Relaxed point defects in CuAgZnSnTe4 (I-4)

Each is one defect in a periodic cell, named by the atoms that it adds and removes. Nearby atoms may have rearranged, and its site needn't be the most stable one. Unless it was free, the lattice is the bulk crystal's, which may come from another functional.

Ag in place of one Te atom (Ag7Cu6Sn6Te23Zn6, charge -3), relaxed in r2SCAN+rVV10:
48
Lattice="3.1149 -9.3447 -6.1536 3.1149 9.3447 -6.1536 9.3447 -3.1149 6.1536" pbc="T T T"
Cu 6.242 0.104 -12.156
Ag 6.178 -3.011 -9.256
Ag 6.42 2.31 -8.557
Te 10.895 -1.683 -7.846
Te 7.782 -4.57 -7.573
Te 4.552 -1.654 -7.457
Te 4.904 4.502 -7.497
Ag 8.287 1.336 -6.82
Zn 5.932 0.506 -6.6
Cu 9.295 -2.916 -6.254
Zn 12.355 -0.164 -6.321
Zn 6.285 -6.207 -6.095
Cu 3.136 3.214 -6.139
Zn 6.182 6.269 -6.111
Cu 3.14 -3.33 -5.947
Te 10.483 1.325 -5.166
Te 7.608 -1.352 -5.06
Te 7.986 -7.839 -4.909
Te 10.732 -4.55 -4.82
Te 7.787 4.674 -4.695
Te 4.705 7.899 -4.685
Te 14.053 -1.492 -4.611
Te 4.41 1.561 -4.63
Te 4.589 -4.938 -4.483
Sn 6.322 -3.099 -3.217
Ag 9.421 -6.309 -3.117
Sn 12.443 -3.192 -3.095
Ag 9.263 -0.155 -3.147
Sn 12.319 2.75 -3.073
Sn 6.152 3.075 -3.088
Sn 6.176 -8.97 -3.006
Ag 3.073 -0.174 -2.937
Te 7.912 -4.675 -1.452
Te 7.848 1.545 -1.48
Te 10.929 -7.811 -1.356
Te 4.802 -1.61 -1.361
Te 10.97 -1.475 -1.437
Te 1.557 1.518 -1.342
Te 11.076 4.732 -1.303
Cu 6.397 -0.054 -0.082
Zn 9.307 3.28 -0.053
Zn 9.536 -3.166 0.018
Cu 6.487 -5.813 0.235
Te 7.856 -1.587 1.362
Te 10.895 1.62 1.358
Te 10.931 -4.832 1.499
Ag 6.44 -3.278 3.037
Sn 9.396 -0.009 3.082

Ag in place of one Te atom (Ag7Cu6Sn6Te23Zn6, charge -2, atomic moments summing to 0.7 μB), loosely relaxed in r2SCAN+rVV10:
48
Lattice="3.1149 -9.3447 -6.1536 3.1149 9.3447 -6.1536 9.3447 -3.1149 6.1536" pbc="T T T"
Cu 6.254 0.077 -12.177
Ag 6.197 -3.024 -9.268
Ag 6.466 2.272 -8.569
Te 10.859 -1.649 -7.774
Te 7.783 -4.582 -7.571
Te 4.911 4.436 -7.559
Te 4.58 -1.644 -7.486
Ag 8.319 1.367 -6.789
Zn 5.949 0.475 -6.581
Zn 12.386 -0.132 -6.29
Cu 9.295 -2.965 -6.22
Zn 6.198 6.196 -6.155
Zn 6.293 -6.21 -6.092
Cu 3.17 3.198 -6.13
Cu 3.158 -3.31 -5.974
Te 10.558 1.4 -5.114
Te 7.627 -1.429 -4.996
Te 7.934 -7.854 -4.842
Te 10.759 -4.575 -4.813
Te 7.809 4.688 -4.678
Te 4.709 7.846 -4.731
Te 14.08 -1.515 -4.623
Te 4.447 1.545 -4.635
Te 4.584 -4.914 -4.504
Sn 6.239 -3.075 -3.195
Ag 9.265 -0.117 -3.153
Ag 9.419 -6.307 -3.118
Sn 12.434 -3.177 -3.095
Sn 12.343 2.82 -3.073
Sn 6.168 3.075 -3.079
Sn 6.098 -9.036 -3.01
Ag 3.031 -0.157 -2.979
Te 7.893 -4.629 -1.512
Te 10.946 -7.799 -1.372
Te 4.754 -1.575 -1.362
Te 10.972 -1.453 -1.44
Te 7.821 1.526 -1.449
Te 1.561 1.522 -1.344
Te 11.045 4.73 -1.311
Zn 9.511 -3.131 -0.005
Cu 6.348 -0.051 -0.048
Zn 9.314 3.244 -0.047
Cu 6.485 -5.785 0.189
Te 10.916 -4.825 1.443
Te 7.837 -1.58 1.375
Te 10.921 1.6 1.354
Ag 6.402 -3.205 3.084
Sn 9.406 -0.011 3.072

Ag in place of one Zn atom (Ag7Cu6Sn6Te24Zn5, charge -1), relaxed in r2SCAN+rVV10:
48
Lattice="3.1149 -9.3447 -6.1536 3.1149 9.3447 -6.1536 9.3447 -3.1149 6.1536" pbc="T T T"
Cu 6.224 -0.009 -12.281
Ag 6.22 -3.131 -9.268
Te 4.585 -1.688 -7.6
Te 10.849 -1.61 -7.565
Te 7.872 1.678 -7.581
Te 7.797 -4.596 -7.541
Te 4.662 4.636 -7.543
Zn 6.229 -6.218 -6.161
Ag 6.217 -0.01 -6.175
Cu 9.347 -3.132 -6.135
Zn 12.431 -0.049 -6.147
Cu 3.118 3.153 -6.136
Te 7.86 -7.815 -4.803
Te 10.847 -4.671 -4.778
Te 4.634 -4.63 -4.768
Te 7.902 -1.619 -4.706
Te 14.053 -1.593 -4.731
Te 4.555 1.622 -4.717
Te 10.862 1.564 -4.742
Te 7.837 4.627 -4.747
Te 4.649 7.813 -4.748
Sn 6.232 -9.284 -3.079
Ag 3.129 -6.21 -3.094
Ag 9.335 -6.234 -3.089
Sn 12.449 -3.167 -3.071
Sn 6.28 -3.119 -3.086
Ag 3.094 0.008 -3.052
Sn 6.172 3.118 -3.082
Ag 9.336 6.229 -3.08
Ag 9.38 -0.022 -3.05
Te 10.877 -7.777 -1.39
Te 7.798 -4.716 -1.377
Te 4.71 -1.526 -1.413
Te 10.968 -1.515 -1.375
Te 1.508 1.52 -1.376
Te 7.763 1.523 -1.434
Te 10.925 4.722 -1.391
Cu 12.413 -6.262 -0.017
Cu 6.274 -6.22 0.014
Zn 3.14 -3.113 0.008
Zn 9.373 -3.108 -0.003
Cu 6.256 -0.012 -0.034
Zn 9.322 3.117 -0.025
Te 10.961 -4.701 1.406
Te 7.741 -1.548 1.388
Te 10.913 1.54 1.372
Sn 9.348 -6.23 3.081
Sn 9.329 0.002 3.074

Ag in place of one Sn atom (Ag7Cu6Sn5Te24Zn6, charge -3), relaxed in r2SCAN+rVV10:
48
Lattice="3.1149 -9.3447 -6.1536 3.1149 9.3447 -6.1536 9.3447 -3.1149 6.1536" pbc="T T T"
Ag 6.329 -3.148 -9.204
Ag 6.201 3.096 -9.17
Te 7.862 -4.657 -7.551
Te 4.662 -1.647 -7.584
Te 10.851 -1.619 -7.547
Te 7.808 1.585 -7.498
Te 4.638 4.655 -7.505
Zn 6.27 -6.103 -6.19
Zn 12.434 -0.024 -6.155
Cu 9.264 -3.099 -6.135
Zn 6.088 0.035 -6.098
Cu 3.121 9.327 -6.149
Te 7.835 -7.833 -4.806
Te 10.875 -4.645 -4.836
Te 7.793 -1.529 -4.756
Te 10.844 1.582 -4.775
Te 7.835 4.602 -4.752
Te 4.665 7.794 -4.774
Te 4.584 -4.659 -4.707
Te 14.055 -1.602 -4.735
Te 4.651 1.646 -4.75
Ag 9.381 -6.239 -3.159
Sn 6.223 -9.318 -3.08
Sn 12.427 -3.167 -3.069
Sn 6.21 -3.069 -3.086
Ag 3.138 0.066 -3.144
Ag 9.274 0.065 -3.053
Ag 6.246 3.116 -3.081
Ag 9.297 6.16 -3.07
Te 7.793 -4.718 -1.48
Te 10.894 -1.504 -1.456
Te 10.915 -7.762 -1.412
Te 4.696 -1.452 -1.408
Te 1.551 1.529 -1.367
Te 7.731 1.538 -1.388
Te 10.918 4.678 -1.369
Cu 6.246 -6.176 -0.027
Cu 12.451 -6.24 -0.002
Zn 3.259 -3.149 0.043
Zn 9.334 -3.106 -0.039
Cu 12.457 -0.061 -0.024
Cu 6.316 -0.028 0.021
Zn 9.333 2.969 -0.024
Te 10.945 -4.675 1.381
Te 11.023 1.52 1.416
Te 7.747 -1.602 1.455
Sn 9.349 -6.235 3.07
Sn 9.385 -0.012 3.054

Ag in place of one Sn atom (Ag7Cu6Sn5Te24Zn6, charge -1), relaxed in r2SCAN+rVV10:
48
Lattice="3.1149 -9.3447 -6.1536 3.1149 9.3447 -6.1536 9.3447 -3.1149 6.1536" pbc="T T T"
Ag 6.337 -3.173 -9.179
Sn 9.319 0 -9.227
Ag 6.221 3.117 -9.179
Te 4.661 -1.656 -7.599
Te 7.901 -4.681 -7.523
Te 10.854 -1.627 -7.541
Te 7.811 1.6 -7.508
Te 4.641 4.654 -7.52
Zn 6.278 -6.167 -6.18
Zn 6.104 0.04 -6.156
Zn 12.433 -0.014 -6.168
Cu 9.272 -3.095 -6.12
Cu 3.13 9.317 -6.139
Te 7.837 -7.846 -4.763
Te 10.866 -4.642 -4.803
Te 7.792 -1.514 -4.76
Te 10.817 1.583 -4.766
Te 4.66 7.758 -4.774
Te 4.596 -4.666 -4.746
Te 14.076 -1.581 -4.75
Te 4.638 1.616 -4.746
Te 7.827 4.611 -4.731
Ag 9.376 -6.236 -3.129
Sn 6.211 -3.089 -3.102
Sn 12.45 -3.134 -3.096
Ag 3.136 0.055 -3.117
Ag 6.234 3.114 -3.093
Ag 9.302 6.172 -3.068
Ag 9.27 0.068 -3.029
Te 7.783 -4.72 -1.468
Te 10.918 -7.753 -1.405
Te 4.708 -1.457 -1.42
Te 10.895 -1.488 -1.436
Te 1.544 1.512 -1.373
Te 7.681 1.554 -1.371
Te 10.926 4.694 -1.38
Cu 6.237 -6.165 -0.024
Cu 12.457 -6.228 -0.003
Zn 3.263 -3.153 -0.005
Zn 9.329 -3.111 -0.04
Cu 6.304 -0.018 0.028
Cu 12.465 -0.048 -0.023
Zn 9.33 3.018 -0.036
Te 10.954 -4.672 1.38
Te 7.737 -1.596 1.443
Te 11.018 1.52 1.408
Sn 9.348 -6.234 3.051
Sn 9.372 -0.011 3.059

Ag in place of one Sn atom (Ag7Cu6Sn5Te24Zn6, charge -2, atomic moments summing to 0.7 μB), relaxed in r2SCAN+rVV10:
48
Lattice="3.1149 -9.3447 -6.1536 3.1149 9.3447 -6.1536 9.3447 -3.1149 6.1536" pbc="T T T"
Ag 6.335 -3.172 -9.188
Sn 9.323 0.007 -9.226
Ag 6.212 3.107 -9.18
Te 4.668 -1.644 -7.595
Te 7.886 -4.68 -7.525
Te 10.852 -1.627 -7.543
Te 7.815 1.6 -7.509
Te 4.643 4.651 -7.515
Zn 6.275 -6.149 -6.168
Zn 12.432 -0.021 -6.159
Cu 9.265 -3.096 -6.12
Zn 6.099 0.054 -6.132
Cu 3.127 9.316 -6.14
Te 7.836 -7.851 -4.779
Te 10.872 -4.641 -4.815
Te 7.785 -1.517 -4.762
Te 10.833 1.586 -4.772
Te 4.664 7.768 -4.774
Te 4.592 -4.661 -4.729
Te 14.067 -1.592 -4.745
Te 4.637 1.631 -4.749
Te 7.831 4.607 -4.745
Ag 9.379 -6.244 -3.146
Sn 6.213 -3.081 -3.093
Sn 12.437 -3.142 -3.08
Ag 3.135 0.059 -3.128
Ag 6.235 3.115 -3.095
Ag 9.297 6.165 -3.071
Ag 9.264 0.074 -3.048
Te 7.792 -4.72 -1.477
Te 10.916 -7.758 -1.406
Te 4.705 -1.455 -1.418
Te 10.887 -1.488 -1.446
Te 1.549 1.517 -1.365
Te 7.697 1.555 -1.378
Te 10.923 4.688 -1.38
Cu 6.245 -6.167 -0.025
Cu 12.457 -6.229 -0.006
Zn 3.263 -3.154 0.013
Zn 9.331 -3.11 -0.039
Cu 6.315 -0.027 0.023
Cu 12.458 -0.05 -0.023
Zn 9.332 3.006 -0.033
Te 10.951 -4.673 1.379
Te 7.743 -1.6 1.449
Te 11.013 1.522 1.41
Sn 9.352 -6.236 3.062
Sn 9.378 -0.014 3.061

Cu in place of one Te atom (Ag6Cu7Sn6Te23Zn6, charge +1), relaxed in r2SCAN+rVV10:
48
Lattice="3.1149 -9.3447 -6.1536 3.1149 9.3447 -6.1536 9.3447 -3.1149 6.1536" pbc="T T T"
Ag 6.239 -3.036 -9.299
Sn 8.954 0.406 -9.081
Ag 6.829 2.434 -8.745
Te 10.722 -1.442 -7.679
Te 4.817 4.45 -7.716
Te 7.75 -4.533 -7.514
Te 4.647 -1.618 -7.547
Zn 6.234 0.057 -6.307
Cu 9.372 -3.023 -6.199
Zn 6.26 -6.223 -6.119
Cu 3.173 -3.25 -6.091
Cu 6.881 2.471 -6.138
Te 10.834 -4.604 -4.801
Te 7.801 -1.521 -4.831
Te 10.834 1.515 -4.821
Te 4.635 1.641 -4.798
Te 7.713 4.635 -4.78
Te 4.667 7.885 -4.759
Te 7.774 -7.85 -4.716
Te 14.165 -1.528 -4.679
Te 4.56 -4.844 -4.597
Ag 9.346 -6.242 -3.139
Sn 6.179 -3.1 -3.14
Sn 12.473 -3.116 -3.117
Ag 3.083 -0.04 -3.103
Ag 9.312 0.001 -3.079
Ag 9.309 6.279 -3.014
Sn 6.161 3.129 -2.942
Te 7.742 -4.714 -1.459
Te 10.947 -7.743 -1.446
Te 4.677 -1.505 -1.408
Te 10.935 -1.511 -1.417
Te 1.563 1.533 -1.436
Te 7.732 1.483 -1.355
Te 10.947 4.7 -1.434
Zn 9.366 -9.403 -0.089
Zn 3.004 -3.091 -0.103
Cu 12.487 0.067 -0.069
Cu 12.453 -12.438 -0.014
Zn 9.338 -3.123 -0.035
Cu 6.191 -0.033 0.038
Zn 9.329 3.142 -0.025
Cu 6.271 -6.104 0.083
Te 10.963 -4.734 1.324
Te 10.974 1.573 1.346
Te 7.73 -1.569 1.391
Sn 9.369 -6.286 3.006
Sn 9.37 0.002 3.023

Cu in place of one Te atom (Ag6Cu7Sn6Te23Zn6, charge -1), relaxed in r2SCAN+rVV10:
48
Lattice="3.1149 -9.3447 -6.1536 3.1149 9.3447 -6.1536 9.3447 -3.1149 6.1536" pbc="T T T"
Ag 6.177 -3.03 -9.27
Ag 6.737 2.073 -8.68
Te 4.794 4.426 -7.768
Te 10.735 -1.402 -7.641
Te 7.755 -4.544 -7.531
Te 4.671 -1.557 -7.465
Zn 6.218 0.46 -6.528
Cu 7.143 2.659 -6.251
Zn 6.076 6.187 -6.292
Cu 9.328 -2.986 -6.194
Cu 3.145 3.192 -6.211
Zn 6.276 -6.223 -6.1
Cu 15.535 -3.139 -6.116
Cu 3.238 -3.267 -6.041
Te 7.683 -1.451 -4.954
Te 7.878 -7.878 -4.841
Te 10.776 -4.585 -4.802
Te 10.863 1.544 -4.792
Te 4.667 7.788 -4.798
Te 4.47 1.59 -4.683
Te 7.707 4.677 -4.73
Te 14.137 -1.569 -4.622
Te 4.582 -4.896 -4.526
Sn 6.21 -3.069 -3.186
Ag 9.292 -0.084 -3.185
Sn 5.895 -8.932 -3.066
Ag 9.353 -6.304 -3.141
Sn 12.45 -3.174 -3.081
Ag 3.032 -0.072 -3.012
Sn 6.092 3.086 -3.011
Sn 12.452 3.07 -3.047
Ag 9.303 6.348 -2.987
Te 7.804 -4.683 -1.495
Te 7.772 1.489 -1.467
Te 10.975 -7.734 -1.412
Te 4.695 -1.568 -1.391
Te 10.921 -1.499 -1.434
Te 1.506 1.517 -1.352
Te 10.868 4.725 -1.395
Zn 9.382 -9.386 -0.061
Cu 6.288 -0.062 -0.052
Zn 9.399 -3.141 -0.019
Zn 9.257 3.14 -0.014
Cu 6.43 -5.951 0.199
Te 10.924 1.582 1.35
Te 10.963 -4.778 1.379
Te 7.765 -1.585 1.378
Sn 9.372 -0.019 3.048

Cu in place of one Te atom (Ag6Cu7Sn6Te23Zn6, charge -3), relaxed in r2SCAN+rVV10:
48
Lattice="3.1149 -9.3447 -6.1536 3.1149 9.3447 -6.1536 9.3447 -3.1149 6.1536" pbc="T T T"
Cu 6.23 0.077 -12.224
Ag 6.266 -2.97 -9.252
Ag 6.625 2.509 -8.847
Te 10.864 -1.66 -7.837
Te 7.814 -4.499 -7.485
Te 4.939 4.702 -7.495
Te 4.687 -1.564 -7.43
Cu 8.247 1.596 -6.965
Zn 12.246 -0.066 -6.282
Zn 6.285 0.304 -6.332
Cu 6.186 2.7 -6.293
Cu 9.422 -2.975 -6.152
Zn 6.31 -6.17 -6.073
Cu 3.415 3.177 -6.096
Cu 3.147 -3.198 -6.028
Te 10.329 1.55 -5.452
Te 7.967 -7.776 -4.805
Te 7.814 -1.429 -4.828
Te 7.841 4.458 -4.835
Te 10.876 -4.569 -4.72
Te 14.074 -1.447 -4.681
Te 4.749 7.988 -4.671
Te 4.623 -4.777 -4.554
Te 4.524 1.543 -4.459
Sn 12.207 2.68 -3.257
Ag 9.557 0.136 -3.195
Sn 6.306 -3.041 -3.113
Ag 9.324 -6.134 -3.011
Sn 12.541 -3.088 -3.039
Sn 6.234 3.175 -2.961
Sn 6.127 -8.88 -2.885
Ag 2.887 -0.218 -2.893
Te 10.911 -7.74 -1.358
Te 4.79 -1.465 -1.351
Te 11.065 -1.372 -1.395
Te 7.927 1.574 -1.412
Te 11.082 4.714 -1.429
Te 7.72 -4.623 -1.342
Te 1.535 1.604 -1.331
Zn 9.479 -3.089 -0.07
Cu 6.398 0.039 -0.024
Zn 9.444 3.272 -0.008
Zn 3.197 -3.011 0.182
Te 10.849 -4.791 1.421
Te 7.843 -1.542 1.388
Te 11.031 1.595 1.381
Ag 6.331 -3.273 2.981
Sn 9.384 0.074 3.075

Cu in place of one Te atom (Ag6Cu7Sn6Te23Zn6, charge -2, atomic moments summing to 0.7 μB), relaxed in r2SCAN+rVV10:
48
Lattice="3.1149 -9.3447 -6.1536 3.1149 9.3447 -6.1536 9.3447 -3.1149 6.1536" pbc="T T T"
Ag 6.267 -2.976 -9.244
Sn 9.196 0.375 -9.001
Ag 6.647 2.546 -8.829
Te 10.872 -1.679 -7.817
Te 7.803 -4.505 -7.466
Te 4.95 4.665 -7.535
Te 4.682 -1.554 -7.45
Cu 8.269 1.634 -6.934
Zn 6.294 0.269 -6.359
Zn 12.295 -0.069 -6.293
Cu 6.16 2.695 -6.269
Cu 3.137 -9.281 -6.086
Zn 6.301 -6.181 -6.059
Cu 9.414 -2.975 -6.143
Cu 3.411 3.191 -6.081
Cu 3.152 -3.189 -6.028
Te 10.394 1.573 -5.48
Te 7.844 -1.401 -4.816
Te 7.854 4.411 -4.844
Te 7.905 -7.787 -4.718
Te 10.865 -4.573 -4.711
Te 14.107 -1.46 -4.685
Te 4.753 7.948 -4.688
Te 4.619 -4.761 -4.556
Te 4.558 1.525 -4.492
Sn 12.181 2.716 -3.268
Ag 9.566 0.201 -3.194
Sn 12.527 -3.069 -3.052
Sn 6.3 -3.018 -3.123
Ag 9.326 -6.131 -2.996
Ag 2.88 -0.217 -2.934
Sn 6.232 3.175 -2.936
Te 10.939 -7.74 -1.376
Te 7.709 -4.601 -1.355
Te 4.774 -1.452 -1.358
Te 11.064 -1.347 -1.404
Te 7.893 1.566 -1.367
Te 11.053 4.727 -1.421
Te 1.557 1.594 -1.347
Zn 9.47 -3.064 -0.091
Cu 6.345 0.047 0.02
Zn 9.431 3.27 0.005
Zn 3.23 -3.05 0.144
Te 10.837 -4.787 1.389
Te 7.83 -1.54 1.39
Te 11.041 1.594 1.379
Ag 6.316 -3.275 2.964
Sn 9.396 0.059 3.065

Cu in place of one Te atom (Ag6Cu7Sn6Te23Zn6, charge -4, atomic moments summing to 0.7 μB), relaxed in r2SCAN+rVV10:
48
Lattice="3.1149 -9.3447 -6.1536 3.1149 9.3447 -6.1536 9.3447 -3.1149 6.1536" pbc="T T T"
Ag 6.266 -2.952 -9.277
Ag 6.602 2.471 -8.813
Te 10.87 -1.665 -7.836
Te 4.91 4.712 -7.462
Te 7.734 -4.453 -7.444
Te 4.733 -1.648 -7.366
Cu 8.242 1.59 -6.952
Zn 12.268 -0.057 -6.3
Zn 6.267 0.293 -6.348
Cu 6.177 2.698 -6.272
Cu 3.12 -9.25 -6.097
Cu 9.406 -2.961 -6.148
Cu 3.39 3.172 -6.083
Zn 6.285 -6.162 -6.049
Cu 3.15 -3.236 -5.988
Te 10.345 1.559 -5.467
Te 7.85 4.454 -4.866
Te 7.962 -7.78 -4.818
Te 10.873 -4.562 -4.751
Te 7.837 -1.378 -4.835
Te 14.101 -1.4 -4.713
Te 4.748 7.999 -4.684
Te 4.58 -4.839 -4.495
Te 4.528 1.531 -4.472
Sn 12.217 2.677 -3.256
Ag 9.57 0.145 -3.217
Ag 9.329 -6.123 -3.054
Sn 6.318 -3.049 -3.141
Sn 12.577 -3.097 -3.013
Sn 6.129 -8.882 -2.88
Ag 2.912 -0.224 -2.912
Sn 6.218 3.204 -2.925
Te 10.911 -7.719 -1.376
Te 7.745 -4.625 -1.352
Te 4.796 -1.474 -1.354
Te 11.03 -1.337 -1.395
Te 7.952 1.546 -1.419
Te 1.556 1.604 -1.358
Te 11.081 4.706 -1.425
Zn 9.484 -3.073 -0.085
Cu 6.407 0.032 -0.024
Zn 9.423 3.26 -0.01
Zn 3.21 -3.006 0.184
Te 10.851 -4.787 1.415
Te 7.839 -1.555 1.399
Te 11.028 1.607 1.39
Ag 6.321 -3.292 2.979
Sn 9.383 0.079 3.072

Cu in place of one Sn atom (Ag6Cu7Sn5Te24Zn6, charge -3), relaxed in r2SCAN+rVV10:
48
Lattice="3.1149 -9.3447 -6.1536 3.1149 9.3447 -6.1536 9.3447 -3.1149 6.1536" pbc="T T T"
Ag 6.308 -3.16 -9.182
Ag 6.223 3.104 -9.194
Te 7.942 -4.747 -7.69
Te 10.858 -1.62 -7.56
Te 4.682 -1.601 -7.549
Te 7.812 1.601 -7.49
Te 4.651 4.634 -7.503
Zn 6.313 -6.099 -6.251
Cu 3.119 -3.117 -6.16
Cu 9.249 -3.148 -6.207
Zn 12.432 -0.019 -6.155
Cu 3.124 9.327 -6.154
Cu 3.162 3.059 -6.091
Cu 9.312 3.181 -6.102
Zn 6.366 6.144 -6.063
Zn 6.108 0.083 -6.033
Te 7.84 -7.828 -4.82
Te 10.855 -4.656 -4.846
Te 7.82 -1.563 -4.772
Te 10.842 1.576 -4.757
Te 4.658 7.788 -4.77
Te 4.621 -4.664 -4.744
Te 14.055 -1.6 -4.74
Te 4.745 1.726 -4.613
Te 7.726 4.511 -4.622
Sn 6.22 -9.308 -3.084
Ag 9.352 -6.226 -3.137
Sn 12.42 -3.168 -3.072
Sn 6.217 -3.076 -3.085
Ag 3.166 0.067 -3.143
Cu 6.241 3.109 -3.069
Ag 9.294 6.158 -3.119
Ag 9.278 0.039 -3.02
Te 7.641 1.614 -1.528
Te 10.916 -7.756 -1.412
Te 7.759 -4.724 -1.432
Te 4.683 -1.494 -1.385
Te 10.938 -1.492 -1.404
Te 1.551 1.528 -1.381
Te 10.913 4.689 -1.384
Cu 6.316 0.015 -0.051
Zn 9.279 2.967 -0.098
Zn 9.337 -3.104 -0.036
Te 10.958 -4.67 1.387
Te 7.73 -1.571 1.412
Te 10.978 1.545 1.393
Sn 9.373 -0.013 3.046
Sn 9.359 -6.239 3.081

Cu in place of one Sn atom (Ag6Cu7Sn5Te24Zn6, charge -2, atomic moments summing to 0.8 μB), relaxed in r2SCAN+rVV10:
48
Lattice="3.1149 -9.3447 -6.1536 3.1149 9.3447 -6.1536 9.3447 -3.1149 6.1536" pbc="T T T"
Ag 6.313 -3.168 -9.178
Ag 6.23 3.112 -9.199
Te 7.962 -4.762 -7.664
Te 4.679 -1.616 -7.561
Te 10.86 -1.62 -7.562
Te 7.814 1.61 -7.495
Te 4.658 4.638 -7.507
Zn 6.312 -6.139 -6.231
Cu 3.119 -3.116 -6.158
Cu 9.257 -3.139 -6.194
Zn 12.431 -0.018 -6.158
Cu 3.128 9.317 -6.15
Zn 6.107 0.087 -6.077
Cu 3.16 3.067 -6.1
Cu 9.314 3.185 -6.104
Zn 6.371 6.156 -6.083
Te 7.842 -7.841 -4.799
Te 4.628 -4.67 -4.761
Te 10.854 -4.651 -4.828
Te 7.807 -1.553 -4.777
Te 10.835 1.581 -4.75
Te 4.659 7.777 -4.764
Te 14.067 -1.593 -4.747
Te 4.73 1.706 -4.624
Te 7.733 4.527 -4.622
Sn 6.213 -9.316 -3.076
Ag 9.352 -6.229 -3.13
Sn 6.217 -3.095 -3.087
Sn 12.433 -3.146 -3.083
Ag 3.162 0.061 -3.129
Cu 6.232 3.115 -3.096
Ag 9.305 6.167 -3.113
Ag 9.268 0.043 -3.022
Te 7.608 1.635 -1.512
Te 10.913 -7.751 -1.407
Te 7.761 -4.73 -1.429
Te 4.694 -1.497 -1.395
Te 10.927 -1.482 -1.397
Te 1.547 1.518 -1.382
Te 10.919 4.694 -1.39
Zn 9.284 2.995 -0.095
Zn 9.335 -3.111 -0.034
Cu 6.315 0.014 -0.047
Te 10.961 -4.675 1.392
Te 7.73 -1.566 1.406
Te 10.974 1.539 1.395
Sn 9.364 -6.239 3.078
Sn 9.359 -0.015 3.057

Zn in place of one Te atom (Ag6Cu6Sn6Te23Zn7, charge -2), relaxed in r2SCAN+rVV10:
48
Lattice="3.1149 -9.3447 -6.1536 3.1149 9.3447 -6.1536 9.3447 -3.1149 6.1536" pbc="T T T"
Cu 6.234 0.112 -12.15
Ag 6.206 -3.003 -9.247
Ag 6.333 2.348 -8.444
Te 10.946 -1.747 -7.777
Te 7.784 -4.594 -7.571
Te 4.879 4.579 -7.464
Te 4.608 -1.615 -7.449
Zn 8.277 1.403 -7.002
Zn 6.078 0.437 -6.48
Zn 12.345 -0.122 -6.296
Cu 9.331 -3.018 -6.227
Zn 6.266 -6.22 -6.108
Cu 3.169 3.193 -6.129
Zn 6.192 6.326 -6.087
Cu 3.156 -3.3 -5.974
Te 10.33 1.358 -5.293
Te 7.657 -1.5 -4.972
Te 7.97 -7.85 -4.896
Te 10.799 -4.591 -4.796
Te 7.78 4.715 -4.684
Te 4.717 7.943 -4.654
Te 14.061 -1.482 -4.585
Te 4.473 1.536 -4.647
Te 4.566 -4.933 -4.509
Sn 6.208 -3.097 -3.195
Ag 9.274 -0.114 -3.165
Ag 9.414 -6.313 -3.123
Sn 12.451 -3.178 -3.068
Sn 12.298 2.679 -3.117
Sn 6.175 3.074 -3.079
Sn 6.297 -9.067 -2.984
Ag 3.022 -0.163 -2.997
Te 7.883 -4.626 -1.529
Te 7.867 1.552 -1.463
Te 10.927 -7.794 -1.354
Te 4.775 -1.54 -1.372
Te 10.971 -1.45 -1.439
Te 1.547 1.514 -1.355
Te 11.15 4.674 -1.319
Cu 6.405 -0.042 -0.076
Zn 9.516 -3.143 0.009
Zn 9.371 3.259 -0.046
Cu 6.39 -5.761 0.115
Te 7.843 -1.583 1.372
Te 10.935 1.604 1.38
Te 10.887 -4.857 1.464
Ag 6.49 -3.308 3.059
Sn 9.392 0.002 3.079

Zn in place of one Te atom (Ag6Cu6Sn6Te23Zn7, charge -4), loosely relaxed in r2SCAN+rVV10:
48
Lattice="3.1149 -9.3447 -6.1536 3.1149 9.3447 -6.1536 9.3447 -3.1149 6.1536" pbc="T T T"
Cu 6.209 0.132 -12.076
Ag 6.149 -3.049 -9.186
Ag 6.647 2.628 -8.332
Te 11.233 -1.78 -7.813
Te 7.763 -4.614 -7.502
Te 4.627 -1.55 -7.395
Te 4.809 4.57 -7.364
Zn 8.349 1.171 -6.99
Zn 5.961 0.692 -6.66
Cu 9.453 -2.969 -6.407
Zn 12.412 -0.101 -6.196
Zn 6.201 -6.217 -5.966
Zn 6.174 6.295 -5.984
Cu 3.204 -3.302 -5.926
Te 7.844 -1.108 -5.585
Te 10.505 1.531 -5.244
Te 7.94 -7.858 -4.807
Te 10.732 -4.584 -4.836
Te 4.402 1.533 -4.669
Te 7.798 4.691 -4.602
Te 4.672 7.907 -4.577
Te 14.116 -1.406 -4.484
Te 4.571 -4.908 -4.372
Ag 9.259 -0.118 -3.353
Sn 6.435 -2.913 -3.299
Ag 9.381 -6.255 -3.059
Sn 12.452 -3.198 -3.1
Sn 12.359 2.713 -3.092
Sn 6.102 3.072 -3.081
Sn 6.36 -9.238 -2.894
Ag 3.049 -0.188 -2.928
Te 10.857 -1.5 -1.512
Te 7.787 1.456 -1.527
Te 7.751 -4.724 -1.429
Te 10.971 -7.761 -1.342
Te 4.712 -1.661 -1.32
Te 1.554 1.499 -1.315
Te 11.157 4.612 -1.228
Cu 5.974 -5.952 -0.14
Zn 9.462 -3.265 -0.054
Cu 6.279 -0.063 -0.076
Zn 9.258 3.19 -0.077
Cu 12.365 0.039 0.012
Te 7.865 -1.583 1.293
Te 10.856 1.597 1.411
Te 10.929 -4.836 1.485
Ag 6.694 -3.393 2.993
Sn 9.354 -0.048 3.112
